Relaxed structures from a DFT study of the reaction OH* + aniline → NHPh* + H2O (surface group's replacement) on hydroxylated bixbyite Y2O3(111), with 3.1 bridging OH per nm²

They can include metastable forms and reference structures, such as a clean host or a free molecule. Learned potentials proposed many of the starting structures, and made any amorphous part.

A slab (C6H17NO77Y48), relaxed in r2SCAN+rVV10 with the first 49 atoms held:
149
Lattice="14.9658 0 0 -7.4829 12.9608 0 0 0 27.5" pbc="T T F"
H -1.825 3.313 6.002
H 5.525 9.718 6.001
H -3.696 12.884 6
H 0.259 6.599 6.153
H -1.896 9.438 6.152
H 1.63 9.884 6.155
O -1.912 3.443 6.949
O 5.454 9.578 6.948
O -3.539 12.894 6.947
O 0.044 6.606 7.089
O -1.782 9.615 7.089
O 1.737 9.692 7.09
O 3.625 6.319 7.573
O -3.821 6.657 7.573
O 0.195 12.936 7.573
O 10.947 0.073 7.771
O 9.253 3.142 7.771
O 2.074 3.438 7.77
O 5.58 3.372 7.772
O 7.615 6.438 7.772
O 9.425 9.44 7.77
Y -1.958 5.546 8.085
Y 3.656 8.487 8.086
Y -1.699 11.879 8.085
Y 3.739 2.058 8.239
Y 7.326 2.067 8.162
Y 11.31 2.204 8.24
Y 9.509 5.306 8.162
Y 5.612 5.577 8.162
Y 7.398 8.688 8.24
Y 1.765 5.472 8.426
Y -0.001 8.637 8.362
Y -3.624 8.691 8.426
Y 1.857 11.748 8.427
Y 0.221 2.395 8.503
Y -5.519 11.567 8.505
Y 5.295 11.95 8.504
O 1.839 0.818 8.775
O 13.334 1.179 8.775
O 7.274 10.954 8.776
O 5.481 0.798 9.087
O 11.531 4.343 9.086
O -0.264 4.528 9.118
O 5.435 7.81 9.087
O 3.69 10.464 9.118
O -3.429 10.92 9.118
O -1.657 7.545 9.301
O 1.773 7.75 9.302
O -0.12 10.617 9.302
O 7.567 2.32 10.305
O 5.695 5.242 10.31
O 9.168 5.397 10.306
O 11.027 1.927 10.47
O 3.638 2.439 10.481
O 7.776 8.58 10.48
O 2.036 5.16 10.648
O -4.044 8.607 10.649
O 2.003 12.159 10.634
O 0.232 2.151 10.734
O -5.733 11.676 10.741
O 5.507 12.079 10.73
Y 2.099 0.943 11.114
Y 13.097 1.34 11.103
Y 7.249 10.662 11.111
Y 5.613 1.337 11.19
Y 10.992 4.183 11.18
Y 5.829 7.42 11.189
Y -0.001 4.33 11.333
Y -3.746 10.778 11.343
Y 3.738 10.8 11.322
Y 7.477 4.317 11.357
Y 9.133 1.226 11.476
Y 3.965 4.441 11.49
Y 1.863 7.291 11.543
Y 9.336 7.296 11.491
Y -2.117 7.69 11.54
Y 0.251 10.953 11.509
O -0.248 6.499 11.94
O 1.982 9.515 11.901
O -1.723 9.911 11.87
O 4.022 0.002 12.017
O 12.933 3.461 11.993
O 5.483 9.459 12.002
O 7.2 0.077 12.169
O 11.304 6.176 12.175
O 3.935 6.701 12.192
O 5.781 3.227 12.392
O 9.273 3.399 12.391
O 7.386 6.331 12.39
O 13.184 0.855 13.341
O 1.642 1.106 13.349
O 7.603 10.984 13.347
O 0.278 4.137 13.54
O 3.765 11.131 13.531
O 9.553 0.845 13.571
O 3.433 4.282 13.589
O 9.493 7.839 13.596
O -4.004 10.602 13.606
O 0.251 10.699 13.811
O 1.625 7.465 13.851
O -1.934 7.834 13.883
Y 2.181 9.648 14.144
Y -1.851 10.068 14.1
Y -1.746 3.128 14.193
Y -0.238 6.263 14.19
Y 5.608 9.855 14.208
Y -3.865 12.897 14.227
Y -7.482 12.957 14.29
Y 3.639 6.426 14.427
Y 11.206 6.508 14.385
Y 0.113 12.947 14.409
Y 9.369 3.051 14.542
Y 5.446 3.325 14.544
Y 7.622 6.562 14.538
Y 11.322 0.145 14.574
Y 1.948 3.083 14.578
Y 9.127 9.727 14.594
O -2.091 5.152 14.788
O -1.912 12.201 14.83
O 7.362 2.211 14.919
O 9.377 5.256 14.943
O 5.696 5.493 14.924
O 4.002 8.566 14.875
O 3.81 1.963 15.098
O 11.365 2.306 15.101
O 7.241 8.649 15.059
O -0.047 2.027 15.562
O 5.744 11.897 15.562
O -5.704 11.995 15.551
O 1.873 5.216 15.71
O 2.018 12.017 15.713
N -4.646 8.566 16.391
H -0.283 2.028 16.493
H 5.847 11.692 16.496
H -5.588 12.099 16.5
H -2.892 10.547 16.604
H 1.806 5.35 16.659
H 9.786 7.752 16.699
H 1.965 11.904 16.666
C -3.354 8.434 16.783
C -2.474 9.554 16.756
C -1.107 9.411 16.946
H -0.48 10.3 16.911
C -2.767 7.2 17.177
C -0.538 8.159 17.197
H -3.405 6.327 17.303
C -1.399 7.07 17.351
H 0.529 8.053 17.359
H -1 6.094 17.606

A slab (C6H17NO77Y48), relaxed in r2SCAN+rVV10 with the first 49 atoms held:
149
Lattice="14.9658 0 0 -7.4829 12.9608 0 0 0 27.5" pbc="T T F"
H -1.825 3.313 6.002
H 5.525 9.718 6.001
H -3.696 12.884 6
H 0.259 6.599 6.153
H -1.896 9.438 6.152
H 1.63 9.884 6.155
O -1.912 3.443 6.949
O 5.454 9.578 6.948
O -3.539 12.894 6.947
O 0.044 6.606 7.089
O -1.782 9.615 7.089
O 1.737 9.692 7.09
O 3.625 6.319 7.573
O -3.821 6.657 7.573
O 0.195 12.936 7.573
O 10.947 0.073 7.771
O 9.253 3.142 7.771
O 2.074 3.438 7.77
O 5.58 3.372 7.772
O 7.615 6.438 7.772
O 9.425 9.44 7.77
Y -1.958 5.546 8.085
Y 3.656 8.487 8.086
Y -1.699 11.879 8.085
Y 3.739 2.058 8.239
Y 7.326 2.067 8.162
Y 11.31 2.204 8.24
Y 9.509 5.306 8.162
Y 5.612 5.577 8.162
Y 7.398 8.688 8.24
Y 1.765 5.472 8.426
Y -0.001 8.637 8.362
Y -3.624 8.691 8.426
Y 1.857 11.748 8.427
Y 0.221 2.395 8.503
Y -5.519 11.567 8.505
Y 5.295 11.95 8.504
O 1.839 0.818 8.775
O 13.334 1.179 8.775
O 7.274 10.954 8.776
O 5.481 0.798 9.087
O 11.531 4.343 9.086
O -0.264 4.528 9.118
O 5.435 7.81 9.087
O 3.69 10.464 9.118
O -3.429 10.92 9.118
O -1.657 7.545 9.301
O 1.773 7.75 9.302
O -0.12 10.617 9.302
O 7.565 2.315 10.306
O 5.697 5.242 10.309
O 9.172 5.398 10.309
O 11.028 1.927 10.473
O 3.639 2.439 10.483
O 7.783 8.577 10.482
O 2.039 5.159 10.646
O -4.041 8.607 10.65
O 1.997 12.158 10.632
O 0.232 2.149 10.734
O -5.733 11.681 10.735
O 5.508 12.083 10.729
Y 2.101 0.943 11.117
Y 13.095 1.343 11.109
Y 7.251 10.661 11.108
Y 5.613 1.338 11.192
Y 10.994 4.191 11.187
Y 5.838 7.42 11.192
Y 0 4.323 11.326
Y -3.757 10.781 11.333
Y 3.74 10.804 11.316
Y 7.48 4.317 11.359
Y 9.132 1.225 11.479
Y 3.968 4.442 11.49
Y 1.87 7.293 11.539
Y 9.344 7.289 11.506
Y -2.116 7.678 11.542
Y 0.254 10.954 11.507
O -0.242 6.492 11.931
O 1.982 9.518 11.896
O -1.731 9.914 11.873
O 4.025 0.002 12.024
O 12.932 3.467 12.005
O 5.481 9.465 11.988
O 7.191 0.068 12.18
O 11.322 6.187 12.181
O 3.939 6.703 12.192
O 5.781 3.228 12.392
O 9.273 3.386 12.382
O 7.385 6.324 12.397
O 13.186 0.859 13.344
O 7.629 10.981 13.336
O 1.647 1.103 13.351
O 0.28 4.122 13.528
O 3.762 11.143 13.518
O 9.542 0.83 13.576
O 3.434 4.285 13.59
O 9.479 7.823 13.61
O -4.021 10.602 13.582
O 0.235 10.681 13.815
O 1.629 7.472 13.853
O -1.874 7.846 13.925
Y 2.188 9.659 14.138
Y -1.875 10.062 14.059
Y -1.752 3.143 14.211
Y -0.211 6.236 14.167
Y 5.607 9.865 14.193
Y -3.866 12.889 14.239
Y -7.48 12.955 14.286
Y 3.647 6.432 14.427
Y 0.102 12.929 14.42
Y 9.359 3.038 14.535
Y 5.447 3.328 14.544
Y -3.756 6.528 14.459
Y 11.323 0.145 14.573
Y 1.951 3.077 14.573
Y 7.627 6.564 14.553
Y 9.129 9.709 14.585
O 7.348 2.192 14.919
O -2.055 5.177 14.859
O 9.379 5.225 14.902
O 5.695 5.494 14.937
O 4.002 8.575 14.865
O -1.927 12.151 14.872
O 7.226 8.664 14.991
O 3.814 1.96 15.091
O 11.36 2.308 15.091
O -5.703 11.984 15.539
O -0.046 2.029 15.557
O 5.747 11.897 15.554
O 1.857 5.222 15.691
O 2.022 11.991 15.697
N -4.084 8.353 16.129
H -3.324 9.004 16.326
H -0.274 2.034 16.491
H 5.867 11.668 16.48
H -5.639 12.036 16.497
H 1.774 5.346 16.64
H 1.959 11.86 16.647
H 9.154 6.513 16.916
C 9.942 8.506 17.135
C 9.012 7.476 17.406
H -4.421 10.484 17.749
C -5.162 9.698 17.885
C 7.984 7.654 18.318
H 7.289 6.841 18.495
C 8.777 9.86 18.806
C 7.844 8.85 19.017
H 8.714 10.783 19.374
H 7.042 8.981 19.733

A slab (C6H17NO77Y48), relaxed in r2SCAN+rVV10 with the first 49 atoms held:
149
Lattice="14.9658 0 0 -7.4829 12.9608 0 0 0 27.5" pbc="T T F"
H -1.825 3.313 6.002
H 5.525 9.718 6.001
H -3.696 12.884 6
H 0.259 6.599 6.153
H -1.896 9.438 6.152
H 1.63 9.884 6.155
O -1.912 3.443 6.949
O 5.454 9.578 6.948
O -3.539 12.894 6.947
O 0.044 6.606 7.089
O -1.782 9.615 7.089
O 1.737 9.692 7.09
O 3.625 6.319 7.573
O -3.821 6.657 7.573
O 0.195 12.936 7.573
O 10.947 0.073 7.771
O 9.253 3.142 7.771
O 2.074 3.438 7.77
O 5.58 3.372 7.772
O 7.615 6.438 7.772
O 9.425 9.44 7.77
Y -1.958 5.546 8.085
Y 3.656 8.487 8.086
Y -1.699 11.879 8.085
Y 3.739 2.058 8.239
Y 7.326 2.067 8.162
Y 11.31 2.204 8.24
Y 9.509 5.306 8.162
Y 5.612 5.577 8.162
Y 7.398 8.688 8.24
Y 1.765 5.472 8.426
Y -0.001 8.637 8.362
Y -3.624 8.691 8.426
Y 1.857 11.748 8.427
Y 0.221 2.395 8.503
Y -5.519 11.567 8.505
Y 5.295 11.95 8.504
O 1.839 0.818 8.775
O 13.334 1.179 8.775
O 7.274 10.954 8.776
O 5.481 0.798 9.087
O 11.531 4.343 9.086
O -0.264 4.528 9.118
O 5.435 7.81 9.087
O 3.69 10.464 9.118
O -3.429 10.92 9.118
O -1.657 7.545 9.301
O 1.773 7.75 9.302
O -0.12 10.617 9.302
O 7.56 2.324 10.303
O 5.707 5.249 10.315
O 9.178 5.417 10.317
O 11.03 1.919 10.466
O 3.639 2.444 10.483
O 7.794 8.578 10.496
O 2.041 5.163 10.647
O 1.99 12.154 10.625
O 0.231 2.151 10.731
O -4.038 8.603 10.66
O -5.732 11.676 10.738
O 5.498 12.087 10.722
Y 2.102 0.945 11.119
Y 13.097 1.341 11.106
Y 7.238 10.67 11.094
Y 5.612 1.345 11.192
Y 10.989 4.171 11.175
Y 5.851 7.423 11.198
Y 0 4.325 11.325
Y -3.747 10.787 11.335
Y 3.729 10.805 11.309
Y 7.488 4.326 11.372
Y 9.125 1.219 11.468
Y 3.973 4.448 11.494
Y 1.874 7.295 11.54
Y 9.352 7.294 11.545
Y -2.112 7.682 11.543
Y 0.249 10.951 11.507
O -0.244 6.498 11.941
O 1.974 9.518 11.893
O -1.726 9.9 11.883
O 4.024 0.005 12.02
O 12.932 3.465 12.001
O 5.466 9.469 11.968
O 7.188 0.067 12.172
O 11.335 6.162 12.167
O 3.946 6.709 12.193
O 5.785 3.237 12.394
O 9.275 3.36 12.358
O 7.41 6.342 12.42
O 13.184 0.865 13.344
O 1.647 1.12 13.345
O 7.567 11.027 13.309
O 0.293 4.12 13.517
O 3.745 11.147 13.508
O 9.542 0.821 13.564
O 3.442 4.301 13.595
O -4.001 10.603 13.583
O 9.584 7.837 13.692
O 1.633 7.473 13.848
O 0.231 10.679 13.816
O -1.909 7.833 13.974
Y 2.179 9.662 14.138
Y -1.875 10.062 14.077
Y -1.739 3.119 14.203
Y -0.19 6.226 14.176
Y 5.582 9.875 14.171
Y -3.862 12.9 14.244
Y 0.007 0.019 14.304
Y 3.659 6.443 14.428
Y 11.218 6.398 14.391
Y 0.099 12.926 14.417
Y 9.357 3.005 14.516
Y 5.456 3.336 14.548
Y 9.069 9.788 14.507
Y 11.323 0.142 14.567
Y 1.961 3.083 14.572
Y 7.652 6.557 14.598
O 9.386 5.177 14.768
O 7.345 2.181 14.918
O -2.017 5.146 14.865
O 3.987 8.587 14.877
O 7.189 8.654 14.919
O -1.922 12.159 14.859
O 5.705 5.502 14.951
O 3.825 1.974 15.082
O 11.366 2.303 15.088
O -5.716 12.061 15.498
O -0.045 2.054 15.557
O 5.737 11.9 15.553
O 1.834 5.24 15.683
O 2.021 11.996 15.696
H -5.476 11.748 16.378
H -0.245 2.041 16.497
H 5.829 11.703 16.489
H 1.762 5.357 16.634
H 1.955 11.865 16.646
H -3.163 8.211 16.756
N 9.475 9.448 16.815
C -3.994 7.562 17.029
C 9.677 8.143 17.132
H 8.525 9.678 17.112
H -2.737 5.858 17.368
C 11.22 6.251 17.438
C 8.642 7.27 17.583
H 7.637 7.674 17.672
C 10.195 5.438 17.906
C 8.906 5.966 17.97
H 10.395 4.416 18.2
H 8.087 5.347 18.323
